Relaxed point defects in NdCuGe (P63/mmc)

Each is one defect in a periodic cell, named by the atoms that it adds and removes. Nearby atoms may have rearranged, and its site needn't be the most stable one. Unless it was free, the lattice is the bulk crystal's, which may come from another functional.

One Nd vacancy (Cu16Ge16Nd15), relaxed in r2SCAN:
47
Lattice="-6.382 -3.6846 -7.9498 2.1273 11.0539 0 4.2546 22.1078 -15.8995" pbc="T T T"
Cu -0.001 24.557 -21.866
Ge 0 27.004 -21.794
Nd -0.008 22.122 -19.874
Ge 2.119 20.875 -17.959
Ge -2.128 13.508 -17.855
Cu -2.129 15.966 -17.889
Ge 0 17.193 -17.864
Cu -0.012 19.644 -17.933
Cu 2.153 23.324 -17.851
Nd 2.141 18.463 -15.906
Nd 0.041 22.1 -15.906
Nd 2.139 25.771 -15.9
Cu 2.152 20.894 -13.96
Cu -2.134 13.513 -13.916
Ge -2.126 15.966 -13.936
Cu 0.001 17.196 -13.91
Ge 0.001 19.652 -13.942
Cu 4.252 24.536 -13.948
Ge 4.257 27.02 -13.944
Ge 2.113 23.345 -13.844
Nd 4.243 22.101 -11.996
Nd -4.243 7.376 -11.853
Nd -2.121 11.042 -11.925
Nd 0 14.739 -11.925
Nd 2.121 18.435 -11.925
Ge -2.113 6.132 -10.005
Ge -4.257 2.457 -9.905
Cu -4.252 4.941 -9.902
Cu -2.152 8.583 -9.889
Ge -0.001 9.825 -9.907
Cu -0.001 12.281 -9.939
Ge 2.126 13.511 -9.914
Cu 2.134 15.964 -9.933
Nd -2.139 3.706 -7.95
Nd -0.041 7.377 -7.943
Nd -2.141 11.014 -7.943
Nd 2.127 11.054 -7.95
Cu -2.153 6.153 -5.998
Ge 0 12.284 -5.986
Cu 2.129 13.511 -5.961
Ge 2.128 15.969 -5.994
Ge -2.119 8.602 -5.891
Cu 0.012 9.833 -5.916
Nd -2.127 3.685 -3.975
Nd 0.008 7.355 -3.975
Ge 0 2.473 -2.055
Cu 0.001 4.92 -1.984

One Cu vacancy (Cu15Ge16Nd16), relaxed in r2SCAN:
47
Lattice="-6.382 -3.6846 -7.9498 2.1273 11.0539 0 4.2546 22.1078 -15.8995" pbc="T T T"
Cu 0.01 24.583 -21.862
Ge 0.004 27.035 -21.862
Nd -0.032 22.089 -19.915
Nd 2.123 25.796 -19.87
Ge -2.12 13.511 -17.889
Cu -2.122 15.97 -17.887
Ge -0.002 17.194 -17.887
Cu -0.003 19.65 -17.915
Ge 2.131 20.886 -17.889
Cu 2.122 23.333 -17.884
Nd -2.127 18.418 -15.904
Nd 2.126 18.438 -15.901
Nd -0.003 22.106 -15.907
Nd 4.255 22.154 -15.86
Nd 2.167 25.769 -15.86
Cu -2.138 13.507 -13.912
Ge -2.113 15.963 -13.912
Cu 0.007 17.203 -13.912
Ge -0.014 19.649 -13.912
Cu 2.119 20.872 -13.912
Ge 2.089 23.314 -13.912
Ge 4.261 27.063 -13.912
Nd 0.04 14.715 -11.964
Nd 4.255 22.154 -11.964
Nd -4.254 7.364 -11.92
Nd -2.131 11.052 -11.917
Nd 2.126 18.438 -11.924
Cu 2.125 15.965 -9.965
Ge -4.248 2.457 -9.936
Cu -4.25 4.916 -9.937
Ge -2.129 6.14 -9.937
Cu -2.13 8.596 -9.909
Ge 0.004 9.832 -9.936
Cu -0.005 12.279 -9.94
Ge 2.128 13.511 -9.946
Nd -2.132 3.688 -7.954
Nd 2.14 18.414 -7.951
Nd -4.286 -0.018 -7.909
Cu -2.117 6.143 -5.962
Ge -2.088 8.582 -5.962
Cu 0.021 9.825 -5.962
Ge 0.003 12.284 -5.962
Cu 2.129 13.511 -5.962
Ge 2.118 15.956 -5.962
Nd 0.013 7.361 -3.974
Ge 0 2.457 -1.979
Cu -0.003 4.911 -1.959

One Ge vacancy (Cu16Ge15Nd16), relaxed in r2SCAN:
47
Lattice="-6.382 -3.6846 -7.9498 2.1273 11.0539 0 4.2546 22.1078 -15.8995" pbc="T T T"
Cu -0.001 24.565 -21.865
Ge 0.005 27.023 -21.862
Nd -2.126 18.395 -19.868
Nd 0.032 22.126 -19.881
Ge -2.109 13.493 -17.887
Cu -2.135 15.941 -17.887
Ge -0.014 17.17 -17.887
Cu 0.041 19.619 -17.887
Ge 2.122 20.904 -17.887
Cu 2.143 23.345 -17.887
Nd -2.126 18.395 -15.906
Nd 2.127 18.422 -15.88
Nd 0.032 22.126 -15.893
Nd 4.251 22.112 -15.891
Nd 2.13 25.787 -15.891
Ge -0.013 19.657 -13.958
Cu -2.128 13.511 -13.909
Ge -2.123 15.969 -13.912
Cu 0.002 17.196 -13.912
Cu 2.127 20.879 -13.909
Ge 2.136 23.341 -13.876
Cu 4.255 24.565 -13.86
Ge 4.253 27.007 -13.866
Nd -2.136 11.049 -11.936
Nd -0.024 14.754 -11.918
Nd 2.126 18.424 -11.945
Ge -4.262 2.476 -9.937
Cu -4.281 4.919 -9.937
Ge -2.156 6.142 -9.937
Cu -2.121 8.601 -9.937
Ge 0.013 9.81 -9.937
Cu -0.05 12.253 -9.937
Cu 2.12 16.018 -9.937
Nd -2.151 3.7 -7.956
Nd -4.263 -0.005 -7.938
Nd -0.001 7.37 -7.93
Cu -2.125 6.142 -5.962
Cu 0 9.825 -5.965
Ge 0.009 12.287 -5.999
Cu 2.128 13.511 -6.015
Ge 2.126 15.953 -6.008
Ge -2.14 8.603 -5.916
Nd -2.125 3.68 -3.983
Nd 0 7.368 -3.995
Nd 2.124 11.059 -3.983
Ge 0.005 2.459 -1.987
Cu 0.006 4.917 -1.987
